Relaxed point defects in Sr2GaTaO6 (I4/m)

Each is one defect in a periodic cell, named by the atoms that it adds and removes. Nearby atoms may have rearranged, and its site needn't be the most stable one. Unless it was free, the lattice is the bulk crystal's, which may come from another functional.

One O vacancy (Ga6O35Sr12Ta6, charge -2, atomic moments summing to 1.3 μB), loosely relaxed in r2SCAN:
59
Lattice="-2.7805 -8.3416 3.9637 -8.3416 2.7805 3.9637 -8.3416 -2.7805 -3.9637" pbc="T T T"
Ga -8.347 -2.81 -3.169
Sr -11.226 -2.807 -1.929
Ta -8.338 -2.778 -0.324
O -12.712 -4.338 -0.108
O -6.725 -1.524 -0.074
O -9.59 -1.162 -0.058
Ta -8.33 -8.372 0.029
O -12.364 -7.13 -0.041
O -9.578 -6.822 0.016
Ga -11.146 -5.556 -0.024
O -7.072 -4.38 -0.003
O -9.932 -4.037 -0.004
O -4.325 -4.006 0.027
Ta -13.931 -2.766 0.017
O -12.359 -1.548 -0.016
O -3.984 -1.222 0.029
O -9.883 -9.572 0.109
O -15.129 -1.227 0.09
Sr -13.901 -5.561 1.933
O -11.201 -5.556 1.926
Sr -8.337 -5.468 1.906
Sr -11.002 -2.783 1.915
Sr -5.682 -2.783 1.887
O -8.338 -2.713 1.915
Sr -8.345 -0.044 1.924
O -8.222 -8.274 1.981
O -13.953 -8.244 1.976
Sr -11.149 -8.246 1.985
O -5.568 -5.661 1.985
O -16.728 -5.648 1.98
Sr -16.676 -2.899 2.04
O -13.827 -2.815 1.971
O -2.752 -2.821 1.985
Sr -13.792 0.001 2.036
O -11.094 -0.003 1.994
O -5.647 0.047 1.983
Ga -13.896 -8.331 3.947
Ga -8.349 -8.325 3.945
O -9.912 -7.108 3.894
O -15.115 -4.36 3.867
O -9.553 -4.34 3.863
O -12.322 -3.97 3.943
O -6.784 -3.987 3.897
Ga -8.339 -2.794 3.887
O -15.469 -7.148 3.991
O -7.151 -6.766 4.025
O -12.707 -6.748 3.955
Ta -5.584 -5.576 3.977
Ta -11.127 -5.542 3.951
Ga -13.884 -2.794 3.952
O -9.89 -1.576 3.982
O -7.127 -1.232 4.016
Ta -11.086 -0.013 3.997
O -9.559 1.214 3.997
O -4.365 -7.112 4.052
O -11.092 -5.521 5.846
Sr -13.791 -5.574 6.008
Sr -8.46 -5.557 5.996
Sr -11.12 -2.867 6.006

One O vacancy (Ga6O35Sr12Ta6, charge -4), loosely relaxed in r2SCAN:
59
Lattice="-2.7805 -8.3416 3.9637 -8.3416 2.7805 3.9637 -8.3416 -2.7805 -3.9637" pbc="T T T"
Ga -8.353 -2.864 -2.775
Sr -11.23 -2.828 -1.928
Ta -8.338 -2.779 -0.349
O -12.352 -7.147 -0.052
O -12.727 -4.369 -0.119
O -9.881 -9.475 -0.013
O -9.532 -6.773 0.023
Ga -11.137 -5.54 -0.03
O -4.34 -3.995 0.021
Ta -13.923 -2.744 -0.002
O -12.299 -1.589 -0.003
O -6.686 -1.538 0.013
O -15.038 -1.203 0.018
O -3.948 -1.196 0.021
O -9.554 -1.11 0.038
O -7.081 -4.403 0.065
O -9.962 -4.013 0.093
Sr -13.911 -5.555 1.909
O -11.224 -5.556 1.914
Sr -8.356 -5.422 1.893
Sr -5.706 -2.809 1.887
Sr -10.976 -2.749 1.916
Sr -8.321 -0.055 1.927
O -13.934 -8.293 1.969
Sr -11.163 -8.275 1.96
O -8.234 -8.324 1.972
O -16.687 -5.628 1.959
O -5.575 -5.63 1.968
Sr -16.64 -2.915 2.037
O -13.847 -2.804 1.96
O -2.719 -2.803 1.987
O -8.334 -2.723 1.974
Sr -13.799 0.021 2.034
O -11.117 0.011 1.985
O -5.632 0.065 1.962
Ga -13.885 -8.343 3.943
Ga -8.352 -8.332 3.939
O -9.943 -7.126 3.867
O -12.744 -6.719 3.922
Ta -11.141 -5.545 3.926
O -15.072 -4.374 3.874
O -9.551 -4.362 3.878
O -6.78 -3.97 3.92
O -12.312 -3.949 3.923
Ga -13.892 -2.779 3.939
Ga -8.337 -2.789 3.897
O -9.522 1.123 3.936
O -15.475 -7.168 3.957
O -4.46 -7.131 3.966
O -7.216 -6.724 3.988
Ta -16.675 -5.592 3.979
Ta -5.591 -5.6 3.958
O -9.927 -1.624 3.997
O -7.13 -1.207 3.997
Ta -11.062 -0.004 3.989
O -11.113 -5.539 5.808
Sr -13.779 -5.586 5.997
Sr -8.488 -5.543 5.99
Sr -11.142 -2.879 5.996

One O vacancy (Ga6O35Sr12Ta6, charge -3, atomic moments summing to 0.7 μB), loosely relaxed in r2SCAN:
59
Lattice="-2.7805 -8.3416 3.9637 -8.3416 2.7805 3.9637 -8.3416 -2.7805 -3.9637" pbc="T T T"
Ga -8.362 -2.84 -2.963
Sr -11.231 -2.841 -1.901
Sr -5.458 -2.742 -1.895
Ta -8.345 -2.783 -0.375
O -12.361 -7.131 -0.093
O -12.723 -4.34 -0.126
O -9.584 -1.168 -0.094
O -9.869 -9.513 0.024
O -9.56 -6.797 0.026
Ga -11.141 -5.541 -0.025
O -7.079 -4.373 -0.034
Ta -13.937 -2.744 0.02
O -12.351 -1.548 -0.037
O -6.702 -1.53 0.016
O -3.965 -1.212 0.021
O -9.949 -4.03 0.128
O -4.336 -4.01 0.061
O -15.122 -1.211 0.138
Sr -11.136 -8.256 1.938
Sr -13.909 -5.557 1.925
O -11.259 -5.586 1.926
Sr -8.345 -5.434 1.874
Sr -11.02 -2.771 1.933
Sr -5.688 -2.78 1.903
O -8.33 -2.707 1.928
Sr -8.336 -0.078 1.887
O -8.232 -8.299 1.978
O -13.938 -8.211 1.971
O -5.593 -5.678 1.982
O -16.704 -5.642 1.956
Sr -16.681 -2.917 2.016
O -13.793 -2.822 1.969
O -2.683 -2.758 1.983
O -11.122 -0.054 1.977
O -5.664 0.085 1.989
O -9.554 -4.357 3.838
Ga -13.898 -8.336 3.941
Ga -8.353 -8.327 3.948
O -9.922 -7.117 3.87
Ta -11.131 -5.555 3.942
O -15.1 -4.347 3.854
O -12.319 -3.973 3.947
O -6.78 -3.983 3.899
Ga -13.884 -2.79 3.948
Ga -8.339 -2.796 3.881
O -9.544 1.157 3.888
O -15.465 -7.148 3.982
O -12.716 -6.755 3.988
O -7.168 -6.758 4.033
Ta -16.666 -5.586 3.981
Ta -5.59 -5.587 3.975
O -9.912 -1.612 3.999
O -7.127 -1.22 4.007
Ta -11.071 -0.013 3.986
O -4.379 -7.115 4.075
O -11.076 -5.513 5.832
Sr -13.76 -5.583 6.029
Sr -8.488 -5.546 6.014
Sr -11.115 -2.878 5.997

One O vacancy (Ga6O35Sr12Ta6, charge -1, atomic moments summing to 0.7 μB), loosely relaxed in r2SCAN:
59
Lattice="-2.7805 -8.3416 3.9637 -8.3416 2.7805 3.9637 -8.3416 -2.7805 -3.9637" pbc="T T T"
Ga -8.35 -2.795 -3.265
Sr -11.245 -2.772 -1.979
O -9.866 -4.01 -0.173
O -6.807 -1.538 -0.248
O -12.672 -4.319 -0.082
Ta -8.337 -2.77 -0.15
O -12.391 -1.535 -0.05
Ta -8.329 -8.365 0.033
O -12.367 -7.116 -0.022
O -9.573 -6.813 0.017
Ga -11.131 -5.565 -0.032
O -4.327 -4.024 0.013
Ta -13.937 -2.786 0.002
Ta -2.769 -2.802 0.037
O -15.158 -1.253 0.033
O -4.038 -1.252 0.041
O -9.604 -1.164 0.031
O -7.07 -4.38 0.059
O -9.872 -9.586 0.156
Sr -13.895 -5.562 1.942
O -11.135 -5.51 1.91
Sr -11.046 -2.769 1.925
Sr -5.629 -2.804 1.913
O -8.322 -2.714 1.91
O -13.909 -8.269 1.985
Sr -11.167 -8.255 2.018
O -8.189 -8.242 1.984
O -5.561 -5.673 1.997
O -16.756 -5.645 1.991
Sr -2.778 -5.648 2.047
Sr -8.306 -5.539 1.965
O -2.787 -2.853 1.985
O -13.849 -2.78 1.961
Sr -13.787 -0.04 1.986
O -11.13 0.028 1.997
Sr -8.37 0.041 1.995
O -5.687 -0.044 1.961
Sr -16.666 -2.877 2.059
Ga -8.355 -8.333 3.936
O -9.895 -7.102 3.898
O -12.68 -6.748 3.936
Ta -11.116 -5.528 3.949
O -15.117 -4.353 3.851
O -9.546 -4.323 3.863
O -12.326 -3.975 3.927
O -6.79 -4.005 3.908
Ga -8.341 -2.792 3.923
O -9.882 -1.557 3.95
Ga -13.896 -8.325 3.955
O -15.457 -7.133 3.973
O -4.335 -7.109 4.034
Ta -5.568 -5.574 3.983
Ga -13.89 -2.799 3.959
O -7.121 -1.258 4.033
O -9.596 1.242 4.026
O -7.124 -6.792 4.067
O -11.085 -5.517 5.85
Sr -13.813 -5.574 5.998
Sr -8.439 -5.554 5.988

One O vacancy (Ga6O35Sr12Ta6, charge +2), loosely relaxed in r2SCAN:
59
Lattice="-2.7805 -8.3416 3.9637 -8.3416 2.7805 3.9637 -8.3416 -2.7805 -3.9637" pbc="T T T"
Sr -8.384 -5.538 -1.995
O -8.236 -2.677 -2.038
Sr -11.153 -2.767 -1.95
Sr -5.522 -2.814 -1.916
O -9.821 -4.086 -0.051
O -12.431 -7.018 -0.011
O -9.683 -6.975 0.007
Ga -11.123 -5.558 -0.015
Ga -5.529 -5.515 -0.002
O -12.639 -4.27 -0.003
O -7.101 -4.345 -0.025
Ta -13.906 -2.752 0.013
Ta -8.317 -2.779 -0.012
O -12.375 -1.53 -0.008
O -6.805 -1.539 0.045
O -9.608 -1.281 -0.006
O -4.03 -1.245 -0.008
O -15.121 -1.134 0.002
Ga -11.141 -0.005 0.009
Ga -5.571 -0.02 0.003
O -4.316 -4.021 0.054
O -8.488 -8.474 1.918
Sr -13.808 -5.55 1.914
Sr -2.832 -5.489 1.927
Sr -11.103 -2.792 1.944
O -13.908 -8.334 1.982
Sr -11.18 -8.279 2.049
O -16.836 -5.683 2.048
O -11.134 -5.567 1.989
O -5.569 -5.576 1.98
Sr -8.356 -5.5 2.009
O -13.903 -2.766 1.993
O -8.328 -2.789 1.963
Sr -5.568 -2.751 2.013
O -2.751 -2.771 1.971
Sr -8.34 -0.061 1.957
O -11.162 -0.006 1.978
O -5.59 0.003 2
Sr -5.489 -8.33 2.059
O -7.032 -6.877 3.908
O -9.592 -4.303 3.903
O -9.876 -1.532 3.946
O -9.598 1.234 3.919
O -15.572 -7.15 3.953
O -9.86 -7.076 3.983
O -4.143 -6.995 3.972
O -12.66 -6.802 4.02
Ta -16.535 -5.465 3.966
Ta -11.11 -5.531 3.977
Ta -5.55 -5.543 3.957
O -15.104 -4.327 3.966
O -6.841 -4.053 3.982
O -12.38 -4.024 3.963
Ga -8.361 -2.779 3.969
O -7.111 -1.246 4.033
Ta -11.145 -0.011 3.954
Ga -8.418 2.663 3.964
Sr -8.301 -5.609 5.861
O -11.021 -5.413 5.997

One O vacancy (Ga13O77Sr26Ta13, charge +1, atomic moments summing to 0.5 μB), loosely relaxed in r2SCAN:
129
Lattice="11.1221 5.5611 0 8.3416 -8.3416 -3.9637 -2.7805 -2.7805 -11.8911" pbc="T T T"
Sr 5.565 -8.279 -13.869
O 8.372 -8.308 -13.874
O 5.557 -5.561 -13.87
Sr 8.342 -5.552 -13.877
O 11.109 -5.559 -13.873
Sr 13.839 -5.549 -13.871
Sr 11.112 -2.771 -13.873
O 13.877 -2.755 -13.873
O 7.071 -9.893 -12.017
O 15.453 -4.045 -12.003
Ga 8.338 -8.34 -11.903
O 6.802 -7.099 -11.887
O 12.37 -7.091 -11.894
O 4.025 -6.806 -11.891
O 9.58 -6.801 -11.874
Ta 5.562 -5.552 -11.887
Ta 11.113 -5.554 -11.888
O 1.539 -4.313 -11.889
O 7.105 -4.318 -11.893
O 12.661 -4.314 -11.889
O 4.321 -4.016 -11.889
O 9.879 -4.013 -11.893
Ga 2.784 -2.776 -11.892
Ga 8.34 -2.777 -11.893
Ga 13.901 -2.779 -11.902
O 1.241 -1.539 -11.894
O 6.803 -1.535 -11.881
O 12.36 -1.537 -11.889
O 4.018 -1.235 -11.894
O 9.58 -1.238 -11.893
Ta 5.555 0.001 -11.87
Ta 11.124 0 -11.883
O 7.111 1.255 -11.824
O 9.867 1.552 -11.833
O 8.305 -8.384 -9.922
Sr 5.555 -8.294 -9.892
Sr 2.787 -5.564 -9.909
O 5.56 -5.558 -9.907
Sr 8.34 -5.559 -9.908
O 11.124 -5.554 -9.908
Sr 13.854 -5.562 -9.892
Sr 0.062 -2.788 -9.911
O 2.782 -2.78 -9.905
Sr 5.557 -2.783 -9.902
O 8.339 -2.781 -9.905
Sr 11.122 -2.782 -9.909
O 13.933 -2.809 -9.92
Sr 8.335 -0.061 -9.904
Sr 2.776 0.003 -9.906
O 5.538 -0.021 -9.902
O 11.142 -0.015 -9.91
O 9.878 -7.112 -7.951
O 9.565 1.268 -8.029
O 6.826 1.558 -8.031
Ta 8.334 -8.346 -7.938
O 7.105 -6.798 -7.935
Ga 5.562 -5.561 -7.92
Ga 11.113 -5.565 -7.924
O 4.021 -4.326 -7.918
O 9.577 -4.326 -7.921
O 15.141 -4.338 -7.925
O 1.24 -4.027 -7.922
O 6.794 -4.018 -7.918
O 12.358 -4.024 -7.927
O 17.904 -4.015 -7.919
Ta 2.785 -2.783 -7.922
Ta 8.338 -2.788 -7.923
Ta 13.906 -2.788 -7.928
O 4.319 -1.537 -7.912
O 9.875 -1.532 -7.931
O 15.448 -1.546 -7.926
O 1.527 -1.247 -7.929
O 7.098 -1.238 -7.921
O 12.666 -1.247 -7.936
Ga 5.561 0.003 -7.933
Ga 11.123 -0.002 -7.938
Ta 8.341 2.784 -7.845
O 13.907 -2.783 -5.951
Sr 2.78 0.002 -5.955
O 5.586 0.04 -5.956
O 11.089 0.023 -5.96
O 8.344 2.795 -5.952
O 8.342 -8.337 -5.943
O 5.572 -5.579 -5.936
Sr 8.34 -5.558 -5.935
O 11.089 -5.586 -5.939
Sr 13.898 -5.56 -5.938
O 2.776 -2.776 -5.943
Sr 5.563 -2.78 -5.941
O 8.347 -2.774 -5.944
Sr 11.118 -2.783 -5.949
Sr 16.675 -2.772 -5.931
Sr 8.345 -0.045 -5.929
Sr 13.902 -0.005 -5.947
Sr 11.17 2.78 -5.934
Ga 8.34 -8.34 -3.991
Ta 5.556 -5.553 -3.954
Ta 11.124 -5.558 -3.957
O 7.1 -4.318 -3.964
O 12.658 -4.319 -3.983
O 4.321 -4.011 -3.963
O 9.876 -4.023 -3.96
O 15.439 -4.017 -3.959
Ga 2.78 -2.772 -3.96
Ga 8.34 -2.78 -3.962
Ga 13.896 -2.777 -3.97
O 1.231 -1.546 -3.96
O 6.802 -1.537 -3.975
O 12.354 -1.537 -3.983
O 4.021 -1.229 -3.976
O 9.576 -1.234 -3.962
O 15.14 -1.239 -3.959
Ta 5.565 0.007 -3.965
Ta 11.119 0.007 -3.969
O 7.117 1.243 -3.963
O 12.662 1.243 -3.974
O 4.322 1.548 -3.958
O 9.883 1.558 -3.972
O 9.57 -6.814 -3.886
O 17.932 -1.547 -3.903
Ga 8.342 2.782 -3.915
O 2.768 -2.76 -1.976
Sr 5.558 -2.768 -1.979
Sr 2.786 -0.002 -1.982
O 5.57 0.005 -1.987
Sr 8.346 0.002 -1.975
O 11.118 0.009 -1.99
O 8.36 2.796 -1.96
Sr 11.119 2.778 -1.971
